Relaxed structures: Ag2HfCl6

One point defect at a time was put into a sheet of Ag2HfCl6: Cl vacancy; Hf vacancy; Ag vacancy. The perfect cell has 36 atoms. Its lattice was held, and the atoms relaxed.

A neutral Cl vacancy in a sheet of Ag2HfCl6, 36-atom cell, spin-polarized, relaxed in r2SCAN:
35
Lattice="-6.7291 11.6551 0 -6.7291 -11.6551 0 0 0 15.927" pbc="T T F"
Cl -4.173 7.227 5.44
Cl -4.895 -0.269 6.524
Cl -10.778 4.104 6.524
Cl -4.267 -4.069 6.553
Cl -7.994 -1.807 6.614
Cl -7.801 1.661 6.553
Cl -1.015 1.758 6.604
Cl -7.897 6.019 6.614
Cl -8.076 -5.953 6.673
Cl -4.265 4.017 6.673
Cl -1.009 -1.695 6.849
Cl -11.486 0.027 6.849
Hf -3.626 6.281 7.542
Ag -6.467 -7.753 7.636
Ag -3.51 1.724 7.636
Ag -10.513 -2.324 7.744
Ag -6.189 7.942 7.744
Ag -6.67 -3.899 7.847
Ag -6.747 3.826 7.847
Hf -6.887 -0.091 8.019
Hf -9.936 5.919 8.019
Ag -3.395 -1.93 8.267
Hf -0.067 0.116 8.262
Ag -10.089 1.975 8.267
Cl -9.093 -4.196 9.267
Cl -5.278 5.776 9.267
Cl -5.272 -5.835 9.354
Cl -5.769 1.648 9.354
Cl -5.865 -9.626 9.518
Cl -5.839 -1.827 9.455
Cl -8.833 -0.081 9.481
Cl -2.189 0.266 9.518
Cl -8.957 4.143 9.455
Cl -8.972 7.609 9.481
Cl -5.894 10.209 9.826

A neutral Cl vacancy in a sheet of Ag2HfCl6, 36-atom cell, spin-polarized, relaxed in PBEsol:
35
Lattice="-6.5954 11.4236 0 -6.5954 -11.4236 0 0 0 15.927" pbc="T T F"
Cl -4.028 6.977 5.325
Cl -4.857 -0.246 6.271
Cl -10.549 4.083 6.271
Cl -4.267 -3.893 6.517
Cl -7.923 -1.681 6.473
Cl -7.686 1.749 6.517
Cl -7.774 6.021 6.473
Cl -7.852 -5.935 6.771
Cl -4.125 3.833 6.771
Cl -1.036 -1.558 7.054
Cl -11.324 0.118 7.054
Cl -1.066 1.847 7.114
Ag -10.308 -2.274 7.544
Hf -3.541 6.133 7.468
Ag -6.068 7.79 7.544
Ag -6.66 -3.748 7.576
Ag -6.615 3.894 7.576
Ag -5.961 -7.758 7.776
Ag -3.492 1.283 7.776
Hf -6.717 -0.014 7.88
Hf -9.82 5.81 7.88
Ag -3.238 -1.778 8.436
Ag -10.033 1.915 8.436
Hf -0.056 0.098 8.66
Cl -8.957 -4.002 9.169
Cl -5.647 -1.818 9.237
Cl -8.792 3.982 9.237
Cl -5.246 5.756 9.169
Cl -5.22 -5.752 9.292
Cl -5.599 1.645 9.292
Cl -8.583 -0.09 9.417
Cl -8.822 7.388 9.417
Cl -5.689 -9.505 9.958
Cl -2.114 0.175 9.958
Cl -5.68 9.837 9.974

A neutral Hf vacancy in a sheet of Ag2HfCl6, 36-atom cell, spin-polarized, relaxed in r2SCAN:
35
Lattice="-6.7291 11.6551 0 -6.7291 -11.6551 0 0 0 15.927" pbc="T T F"
Cl -4.249 -7.359 6.314
Cl -4.961 0 6.314
Cl -4.249 7.359 6.314
Cl -7.982 -5.971 6.647
Cl -4.296 -3.927 6.647
Cl -7.91 -1.757 6.647
Cl -7.91 1.757 6.647
Cl -4.296 3.927 6.647
Cl -7.982 5.971 6.647
Cl -1.198 -2.075 6.657
Cl -11.062 0 6.657
Cl -1.198 2.075 6.657
Ag -6.729 -7.895 7.964
Hf -3.365 -5.828 7.964
Ag -6.729 -3.885 7.964
Ag -10.202 -1.88 7.964
Ag -3.256 -1.88 7.964
Hf -6.729 0 7.964
Ag -10.202 1.88 7.964
Ag -3.256 1.88 7.964
Ag -6.729 3.885 7.964
Hf -3.365 5.828 7.964
Ag -6.729 7.895 7.964
Cl -5.531 -9.58 9.27
Cl -5.476 -5.971 9.28
Cl -9.162 -3.927 9.28
Cl -5.549 -1.757 9.28
Cl -2.396 0 9.27
Cl -5.549 1.757 9.28
Cl -9.162 3.927 9.28
Cl -5.476 5.971 9.28
Cl -5.531 9.58 9.27
Cl -2.481 -4.296 9.613
Cl -8.497 0 9.613
Cl -2.481 4.296 9.613

A neutral Hf vacancy in a sheet of Ag2HfCl6, 36-atom cell, spin-polarized, relaxed in PBEsol:
35
Lattice="-6.5954 11.4236 0 -6.5954 -11.4236 0 0 0 15.927" pbc="T T F"
Cl -4.162 -7.209 6.295
Cl -4.866 0 6.295
Cl -4.162 7.209 6.295
Cl -1.13 -1.957 6.612
Cl -10.931 0 6.612
Cl -1.13 1.957 6.612
Cl -7.784 -5.882 6.664
Cl -4.205 -3.8 6.664
Cl -7.798 -1.742 6.664
Cl -7.798 1.742 6.664
Cl -4.205 3.8 6.664
Cl -7.784 5.882 6.664
Ag -6.595 -7.797 7.964
Hf -3.298 -5.712 7.964
Ag -6.595 -3.808 7.964
Ag -10.05 -1.813 7.964
Ag -3.14 -1.813 7.964
Hf -6.595 0 7.964
Ag -10.05 1.813 7.964
Ag -3.14 1.813 7.964
Ag -6.595 3.808 7.964
Hf -3.298 5.712 7.964
Ag -6.595 7.797 7.964
Cl -5.466 -9.467 9.315
Cl -5.407 -5.882 9.263
Cl -8.986 -3.8 9.263
Cl -5.393 -1.742 9.263
Cl -2.26 0 9.315
Cl -5.393 1.742 9.263
Cl -8.986 3.8 9.263
Cl -5.407 5.882 9.263
Cl -5.466 9.467 9.315
Cl -2.433 -4.214 9.633
Cl -8.325 0 9.633
Cl -2.433 4.214 9.633

A neutral Ag vacancy in a sheet of Ag2HfCl6, 36-atom cell, spin-polarized, relaxed in r2SCAN:
35
Lattice="-6.7291 11.6551 0 -6.7291 -11.6551 0 0 0 15.927" pbc="T T F"
Cl -11.05 -4.069 6.542
Cl -7.774 -1.708 6.542
Cl -11.457 -0.051 6.542
Cl -4.769 0.012 6.486
Cl -0.991 1.691 6.486
Cl -4.334 4.124 6.486
Cl -4.393 -7.572 6.551
Cl -8.018 -5.82 6.576
Cl -4.361 -4.065 6.551
Cl -7.774 1.793 6.576
Cl -8.069 5.809 6.551
Cl -7.76 9.854 6.576
Ag -6.857 -7.844 7.964
Hf -3.365 -5.828 7.964
Ag -6.777 -3.857 7.964
Ag -10.094 -1.943 7.964
Ag -3.365 -1.795 7.964
Hf -6.659 0.04 7.964
Hf -0.07 0.04 7.964
Ag -10.094 1.887 7.964
Ag -6.602 3.811 7.964
Hf -3.365 5.747 7.964
Ag -6.681 7.798 7.964
Cl -5.389 -5.846 9.376
Cl -9.137 -4.069 9.385
Cl -2.369 -4.065 9.376
Cl -5.698 -1.801 9.351
Cl -12.414 -1.708 9.385
Cl -8.73 -0.051 9.385
Cl -1.96 0.012 9.441
Cl -5.738 1.691 9.441
Cl -12.414 1.793 9.351
Cl -9.065 4.084 9.376
Cl -2.395 4.124 9.441
Cl -5.44 5.835 9.351

A neutral Ag vacancy in a sheet of Ag2HfCl6, 36-atom cell, spin-polarized, relaxed in PBEsol:
35
Lattice="-6.5954 11.4236 0 -6.5954 -11.4236 0 0 0 15.927" pbc="T T F"
Cl -4.66 0.051 6.457
Cl -1.012 1.651 6.457
Cl -4.222 4.01 6.457
Cl -4.345 -7.433 6.556
Cl -7.822 -5.709 6.585
Cl -10.848 -3.978 6.55
Cl -4.265 -3.945 6.556
Cl -7.62 -1.693 6.55
Cl -11.212 -0.04 6.55
Cl -7.634 1.792 6.585
Cl -7.879 5.666 6.556
Cl -7.628 9.628 6.585
Ag -6.798 -7.733 7.964
Hf -3.298 -5.712 7.964
Ag -6.619 -3.794 7.964
Ag -9.893 -1.904 7.964
Ag -3.298 -1.67 7.964
Hf -6.516 0.046 7.964
Hf -0.079 0.046 7.964
Ag -9.893 1.877 7.964
Ag -6.393 3.691 7.964
Hf -3.298 5.62 7.964
Ag -6.572 7.629 7.964
Cl -5.562 -1.795 9.342
Cl -12.153 1.792 9.342
Cl -5.369 5.715 9.342
Cl -5.312 -5.758 9.371
Cl -8.939 -3.978 9.377
Cl -2.331 -3.945 9.371
Cl -12.167 -1.693 9.377
Cl -8.574 -0.04 9.377
Cl -8.846 3.991 9.371
Cl -1.936 0.051 9.47
Cl -5.584 1.651 9.47
Cl -2.374 4.01 9.47
